Relaxed structures: P212121 BaGeO3(001) on P63/mmc WSe2(0001)

3 cells of BaGeO3(001) on 8 of WSe2(0001), with [010] along [1-100]; the film is strained by +0.3% and −4.2% in the plane and +1.8% along its normal. The learned potential PET-MAD placed the film on the substrate, for up to three pairs of terminations. DFT then relaxed up to 6 Å on each side of the interface, with the rest of the substrate held and the rest of the film rigid, and the same atoms of each slab alone.

The interface (18 Ba, 18 Ge, 54 O, 64 Se and 32 W atoms), relaxed in r2SCAN+rVV10:
186
Lattice="0 5.7146 0 -13.1973 0 0 0 0 57.6" pbc="T T F"
Se -11.541 0.946 7.074
Se -8.242 0.946 7.074
Se -4.942 0.946 7.074
Se -1.643 0.946 7.074
Se -13.191 3.803 7.074
Se -9.892 3.803 7.074
Se -6.592 3.803 7.074
Se -3.293 3.803 7.074
W -13.194 1.898 8.738
W -9.894 1.898 8.738
W -6.595 1.898 8.738
W -3.296 1.898 8.738
W -11.544 4.755 8.738
W -8.245 4.755 8.738
W -4.945 4.755 8.738
W -1.646 4.755 8.738
Se -11.544 0.945 10.398
Se -8.245 0.945 10.398
Se -4.945 0.945 10.398
Se -1.646 0.945 10.398
Se -13.193 3.803 10.398
Se -9.894 3.803 10.398
Se -6.595 3.803 10.398
Se -3.296 3.803 10.398
Se -9.898 1.905 13.714
Se -6.599 1.905 13.714
Se -3.299 1.905 13.714
Se 0 1.905 13.714
Se -11.548 4.762 13.714
Se -8.248 4.762 13.714
Se -4.949 4.762 13.714
Se -1.65 4.762 13.714
W -11.548 0.952 15.381
W -8.248 0.952 15.381
W -4.949 0.952 15.381
W -1.65 0.952 15.381
W -9.898 3.81 15.381
W -6.599 3.81 15.381
W -3.299 3.81 15.381
W 0 3.81 15.381
Se -9.898 1.905 17.047
Se -6.599 1.905 17.047
Se -3.299 1.905 17.047
Se 0 1.905 17.047
Se -11.548 4.762 17.047
Se -8.248 4.762 17.047
Se -4.949 4.762 17.047
Se -1.65 4.762 17.047
Se -11.548 0.952 20.256
Se -8.248 0.952 20.256
Se -4.949 0.952 20.256
Se -1.65 0.952 20.256
Se -9.898 3.81 20.256
Se -6.599 3.81 20.256
Se -3.299 3.81 20.256
Se 0 3.81 20.256
W -9.898 1.905 21.922
W -6.599 1.905 21.922
W -3.299 1.905 21.922
W 0 1.905 21.922
W -11.548 4.762 21.922
W -8.248 4.762 21.922
W -4.949 4.762 21.922
W -1.65 4.762 21.922
Se -11.548 0.952 23.589
Se -8.248 0.952 23.589
Se -4.949 0.952 23.589
Se -1.65 0.952 23.589
Se -9.898 3.81 23.589
Se -6.599 3.81 23.589
Se -3.299 3.81 23.589
Se 0 3.81 23.589
Se -9.904 1.896 26.871
Se -6.614 1.896 26.872
Se -3.315 1.902 26.854
Se -0.006 1.902 26.853
Se -11.552 4.765 26.863
Se -8.259 4.763 26.867
Se -4.966 4.766 26.863
Se -1.661 4.768 26.858
W -8.259 0.947 28.548
W -11.563 0.959 28.536
W -4.956 0.958 28.538
W -1.66 0.969 28.525
W -9.904 3.801 28.526
W -6.614 3.801 28.527
W -3.314 3.801 28.517
W -0.008 3.801 28.516
Se -9.912 1.901 30.214
Se -6.607 1.901 30.214
Se -3.306 1.911 30.206
Se -0.014 1.911 30.206
Se -8.259 4.75 30.199
Se -11.564 4.758 30.179
Se -4.954 4.758 30.18
Se -1.66 4.767 30.161
O -12.732 0.129 33.038
O -3.916 0.127 33.04
O -8.328 0.151 33.041
Ba -10.462 4.286 33.505
Ba -6.077 4.29 33.504
Ba -1.671 4.27 33.565
O -12.699 3.004 34.122
O -8.312 3.017 34.133
O -3.928 3.003 34.119
Ge -12.456 1.306 34.244
Ge -3.662 1.309 34.245
Ge -8.059 1.32 34.253
O -10.666 1.216 34.603
O -6.269 1.226 34.606
O -1.872 1.242 34.615
O -12.864 0.794 35.944
O -8.464 0.8 35.949
O -4.065 0.792 35.944
Ge -10.241 0.647 36.257
Ge -5.842 0.648 36.256
Ge -1.442 0.659 36.263
O -10.504 4.658 36.333
O -6.109 4.659 36.329
O -1.711 4.67 36.348
Ba -12.656 3.408 37.095
Ba -8.261 3.407 37.093
Ba -3.868 3.406 37.095
O -10.534 1.709 37.581
O -6.13 1.709 37.582
O -1.73 1.721 37.587
O -12.829 4.578 39.473
O -8.43 4.578 39.473
O -4.031 4.578 39.473
Ba -10.679 0.547 39.951
Ba -6.28 0.547 39.951
Ba -1.881 0.547 39.951
O -12.838 1.789 40.647
O -8.439 1.789 40.647
O -4.04 1.789 40.647
Ge -13.099 3.485 40.78
Ge -8.7 3.485 40.78
Ge -4.3 3.485 40.78
O -10.474 3.612 41.121
O -6.075 3.612 41.121
O -1.676 3.612 41.121
O -12.674 4.054 42.442
O -8.275 4.054 42.442
O -3.876 4.054 42.442
Ge -10.9 4.18 42.783
Ge -6.501 4.18 42.783
Ge -2.102 4.18 42.783
O -10.638 0.162 42.917
O -6.239 0.162 42.917
O -1.84 0.162 42.917
Ba -12.878 1.403 43.614
Ba -8.479 1.403 43.614
Ba -4.08 1.403 43.614
O -10.63 3.087 44.09
O -6.231 3.087 44.09
O -1.832 3.087 44.09
O -12.761 0.238 45.986
O -8.361 0.238 45.986
O -3.962 0.238 45.986
Ba -10.486 4.247 46.479
Ba -6.087 4.247 46.479
Ba -1.688 4.247 46.479
O -12.727 2.997 47.248
O -8.328 2.997 47.248
O -3.929 2.997 47.248
Ge -12.463 1.29 47.316
Ge -8.064 1.29 47.316
Ge -3.665 1.29 47.316
O -10.686 1.135 47.612
O -6.287 1.135 47.612
O -1.888 1.135 47.612
O -12.89 0.713 48.964
O -8.491 0.713 48.964
O -4.091 0.713 48.964
Ge -10.283 0.653 49.324
Ge -5.884 0.653 49.324
Ge -1.485 0.653 49.324
O -10.541 4.676 49.491
O -6.142 4.676 49.491
O -1.743 4.676 49.491
Ba -12.693 3.37 50.074
Ba -8.293 3.37 50.074
Ba -3.894 3.37 50.074
O -10.544 1.864 50.495
O -6.145 1.864 50.495
O -1.746 1.864 50.495

The strained slab of P212121 BaGeO3(001) alone (18 Ba, 18 Ge and 54 O atoms), relaxed in r2SCAN+rVV10:
90
Lattice="0 5.7146 0 -13.1973 0 0 0 0 30.72" pbc="T T F"
O -12.725 0.112 6.633
O -8.326 0.111 6.633
O -3.928 0.112 6.633
Ba -10.475 4.298 7.08
Ba -6.076 4.298 7.08
Ba -1.677 4.299 7.079
O -12.72 3.001 7.674
O -8.32 3.001 7.674
O -3.921 3.001 7.675
Ge -12.464 1.307 7.821
Ge -8.065 1.307 7.821
Ge -3.666 1.307 7.821
O -10.672 1.234 8.182
O -6.274 1.234 8.182
O -1.875 1.233 8.182
O -12.868 0.807 9.525
O -8.469 0.808 9.525
O -4.069 0.807 9.525
Ge -10.245 0.655 9.83
Ge -5.846 0.655 9.831
Ge -1.447 0.655 9.831
O -10.509 4.664 9.891
O -6.109 4.664 9.892
O -1.71 4.663 9.892
Ba -12.662 3.411 10.663
Ba -8.263 3.411 10.662
Ba -3.864 3.411 10.663
O -10.537 1.711 11.159
O -6.138 1.711 11.159
O -1.739 1.711 11.159
O -12.817 4.577 13.05
O -8.418 4.577 13.05
O -4.018 4.577 13.05
Ba -10.667 0.547 13.527
Ba -6.268 0.547 13.527
Ba -1.869 0.547 13.527
O -12.826 1.788 14.223
O -8.427 1.788 14.223
O -4.028 1.788 14.223
Ge -13.086 3.485 14.357
Ge -8.687 3.485 14.357
Ge -4.288 3.485 14.357
O -10.462 3.611 14.698
O -6.062 3.611 14.698
O -1.663 3.611 14.698
O -12.661 4.054 16.018
O -8.262 4.054 16.018
O -3.863 4.054 16.018
Ge -10.888 4.179 16.36
Ge -6.489 4.179 16.36
Ge -2.089 4.179 16.36
O -10.625 0.161 16.493
O -6.226 0.161 16.493
O -1.827 0.161 16.493
Ba -12.866 1.403 17.19
Ba -8.466 1.403 17.19
Ba -4.067 1.403 17.19
O -10.617 3.087 17.667
O -6.218 3.087 17.667
O -1.819 3.087 17.667
O -12.748 0.237 19.562
O -8.349 0.237 19.562
O -3.95 0.237 19.562
Ba -10.474 4.246 20.055
Ba -6.074 4.246 20.055
Ba -1.675 4.246 20.055
O -12.715 2.996 20.824
O -8.316 2.996 20.824
O -3.917 2.996 20.824
Ge -12.451 1.29 20.892
Ge -8.052 1.29 20.892
Ge -3.653 1.29 20.892
O -10.674 1.134 21.189
O -6.275 1.134 21.189
O -1.876 1.134 21.189
O -12.877 0.712 22.54
O -8.478 0.712 22.54
O -4.079 0.712 22.54
Ge -10.271 0.653 22.9
Ge -5.872 0.653 22.9
Ge -1.473 0.653 22.9
O -10.528 4.676 23.067
O -6.129 4.676 23.067
O -1.73 4.676 23.067
Ba -12.68 3.369 23.65
Ba -8.281 3.369 23.65
Ba -3.882 3.369 23.65
O -10.532 1.863 24.072
O -6.133 1.863 24.072
O -1.734 1.863 24.072
